Relaxed surfaces of GaSc17Mo3O36 (P1)

Miller indices refer to the conventional cell with roughly a = 8.7 Å, b = 9.2 Å, c = 9.2 Å, alpha = 60.0°, beta = 90.0°, gamma = 90.0°. A slab's termination, or an adsorbate's site, needn't be the most stable one. Unless it was free, the lattice is the bulk crystal's, which may come from another functional.

A (100) slab (2 Ga, 6 Mo, 72 O and 34 Sc atoms), relaxed in r2SCAN with the first 56 atoms held:
114
Lattice="9.1555 0 0 4.5427 8.0587 0 0 0 31.6233" pbc="T T F"
Sc 5.951 0.997 11.669
Sc 2.489 2.456 11.732
Sc 5.472 4.731 11.662
O 6.541 2.932 11.935
O 3.886 0.999 12.036
O 3.522 4.255 12.002
O 5.598 6.786 12.444
O 9.861 1.468 12.517
O 12.197 7.905 12.459
O 8.623 4.024 13.215
O 10.821 5.657 13.265
O 8.208 6.732 13.305
O 5.84 1.239 13.799
O 5.422 4.448 13.795
O 2.595 2.559 13.902
Sc 6.855 3.031 14.076
Sc 3.326 4.463 14.132
Sc 3.937 0.603 14.161
Mo 9.257 5.391 14.305
Ga 1.002 1.74 14.516
Sc 5.997 6.309 14.534
Sc 11.681 7.846 14.557
O 8.307 1.644 14.791
O 1.995 0.171 14.852
O 3.887 6.347 14.85
O 9.806 7.098 15.29
O 7.642 5.19 15.359
O 10.218 4.411 15.472
O 4.047 1.295 16.197
O 6.295 2.878 16.152
O 3.691 4.046 16.237
O 10.143 1.881 16.582
O 5.8 6.565 16.701
O 11.995 7.965 16.664
Sc 8.058 1.844 16.942
Sc 2.275 0.325 17.001
Sc 3.851 6.121 16.968
Mo 4.726 2.741 17.252
Sc 10.677 3.707 17.447
Sc 10.114 7.476 17.44
Sc 7.176 5.2 17.46
O 8.545 3.695 17.734
O 11.139 5.677 17.766
O 8.174 7.013 17.755
O 5.689 1.466 18.283
O 3.174 2.556 18.332
O 5.376 4.229 18.261
O 8.399 1.357 19.049
O 1.758 0.293 19.076
O 4.093 6.624 19.084
O 10.428 3.89 19.585
O 7.441 5.27 19.583
O 10.057 7.221 19.609
Sc 8.466 3.466 19.832
Sc 11.426 5.725 19.885
Sc 7.981 7.212 19.935
O 4.02 1.189 7.521
O 6.223 2.966 7.529
O 3.522 3.977 7.568
O 5.74 6.619 7.94
O 9.921 1.755 7.974
O 11.976 7.828 7.977
Mo 4.61 2.707 8.314
Sc 2.157 0.321 8.377
Sc 7.894 1.712 8.393
Sc 3.839 6.069 8.397
Sc 10.616 3.533 8.828
Sc 6.963 5.163 8.831
Sc 10.111 7.51 8.867
O 8.426 3.709 8.998
O 11.022 5.563 9.033
O 8.149 6.955 9.008
O 5.724 1.423 9.563
O 3.045 2.431 9.623
O 5.2 4.329 9.556
O 1.668 0.176 10.387
O 8.347 1.355 10.393
O 3.938 6.621 10.397
O 10.322 3.813 10.897
O 7.332 5.254 10.883
O 9.994 7.171 10.924
Sc 8.349 3.447 11.109
Sc 11.329 5.635 11.167
Sc 7.913 7.18 11.218
Mo 0.077 0.025 11.465
Mo 0.153 0.057 20.052
Sc 6.006 1.037 20.396
Sc 5.583 4.74 20.413
Sc 2.589 2.527 20.451
O 3.961 1.035 20.744
O 6.668 2.951 20.66
O 3.616 4.314 20.717
O 12.288 8.037 21.14
O 9.995 1.506 21.158
O 5.607 6.802 21.151
O 8.776 4.072 21.939
O 10.992 5.858 21.964
O 8.158 6.758 21.981
O 5.891 1.309 22.575
O 5.539 4.428 22.551
O 2.684 2.598 22.66
Sc 7.083 3.054 22.722
Sc 3.946 0.537 22.813
Sc 3.281 4.638 22.79
Ga 1.045 1.658 23.059
Sc 11.763 7.78 23.124
Mo 9.296 5.45 23.224
Sc 6.064 6.37 23.151
O 8.416 1.581 23.5
O 2.044 0.212 23.65
O 4.042 6.419 23.582
O 9.787 7.175 23.883
O 10.532 4.542 24.089
O 7.715 5.151 24.066

A (100) slab (2 Ga, 6 Mo, 72 O and 34 Sc atoms), relaxed in r2SCAN with the first 56 atoms held:
114
Lattice="9.1555 0 0 4.5427 8.0587 0 0 0 31.605" pbc="T T F"
Sc 10.587 3.665 11.682
Sc 7.086 5.159 11.695
Sc 10.024 7.434 11.674
O 8.455 3.653 11.969
O 11.05 5.635 12.001
O 8.085 6.971 11.99
O 5.599 1.424 12.517
O 5.286 4.187 12.496
O 3.084 2.514 12.567
O 1.668 0.251 13.311
O 8.31 1.316 13.283
O 4.004 6.582 13.319
O 10.339 3.848 13.819
O 7.351 5.229 13.818
O 9.967 7.179 13.844
Sc 8.377 3.424 14.067
Sc 11.337 5.683 14.12
Sc 7.891 7.171 14.169
Mo 0.072 0.024 14.35
Sc 5.951 0.997 14.605
Sc 5.472 4.731 14.598
Sc 2.489 2.456 14.668
O 6.541 2.932 14.871
O 3.522 4.255 14.939
O 3.886 0.999 14.972
O 5.598 6.786 15.38
O 12.197 7.905 15.395
O 9.861 1.468 15.453
O 8.623 4.024 16.152
O 10.821 5.657 16.201
O 8.208 6.732 16.241
O 5.84 1.239 16.735
O 5.422 4.448 16.732
O 2.595 2.559 16.839
Sc 6.855 3.031 17.012
Sc 3.937 0.603 17.097
Sc 3.326 4.463 17.068
Mo 9.257 5.391 17.241
Ga 1.002 1.74 17.452
Sc 5.997 6.309 17.471
Sc 11.681 7.846 17.493
O 8.307 1.644 17.727
O 1.995 0.171 17.789
O 3.887 6.347 17.787
O 9.806 7.098 18.226
O 7.642 5.19 18.296
O 10.218 4.411 18.408
O 4.047 1.295 19.134
O 6.295 2.878 19.088
O 3.691 4.046 19.173
O 10.143 1.881 19.518
O 5.8 6.565 19.637
O 11.995 7.965 19.601
Sc 2.275 0.325 19.937
Sc 8.058 1.844 19.878
Sc 3.851 6.121 19.904
O 8.401 4.003 7.364
O 10.753 5.639 7.52
O 8.047 6.692 7.685
O 5.764 1.253 8.008
O 5.217 4.382 8.022
O 2.636 2.411 8.134
Mo 9.149 5.303 8.295
Sc 6.7 3.056 8.395
Sc 3.891 0.583 8.499
Sc 3.2 4.366 8.464
Sc 5.971 6.19 8.84
Sc 11.517 7.831 8.853
O 8.321 1.669 8.974
Ga 10.197 1.942 8.996
O 1.835 0.141 9.092
O 3.782 6.351 9.055
O 10.114 4.138 9.546
O 7.492 5.022 9.6
O 9.76 7.082 9.573
O 6.182 2.781 10.397
O 3.926 1.247 10.464
O 3.583 4.022 10.492
O 10.067 1.808 10.945
O 5.702 6.483 10.936
O 11.909 7.957 10.9
Sc 2.175 0.23 11.227
Sc 7.986 1.822 11.166
Sc 3.738 6.102 11.173
Mo 4.635 2.696 11.531
Mo 4.724 2.747 20.127
Sc 10.629 3.706 20.414
Sc 7.187 5.225 20.412
Sc 10.137 7.457 20.39
O 8.521 3.694 20.666
O 11.149 5.663 20.701
O 8.184 7.035 20.687
O 5.618 1.432 21.2
O 5.436 4.198 21.175
O 3.166 2.637 21.255
O 1.763 0.363 21.969
O 8.286 1.375 21.98
O 4.153 6.515 22.024
O 10.364 3.925 22.577
O 7.483 5.298 22.561
O 10.052 7.167 22.585
Sc 8.397 3.34 22.716
Sc 11.54 5.75 22.759
Sc 7.91 7.316 22.762
Sc 6.035 1.084 23.199
Sc 5.506 4.797 23.169
Mo 0.189 0.106 23.262
Sc 2.66 2.517 23.25
O 4.027 1.054 23.637
O 6.529 3.025 23.591
O 3.606 4.272 23.669
O 5.808 6.895 24.015
O 12.261 7.888 24.026
O 9.92 1.628 24.059
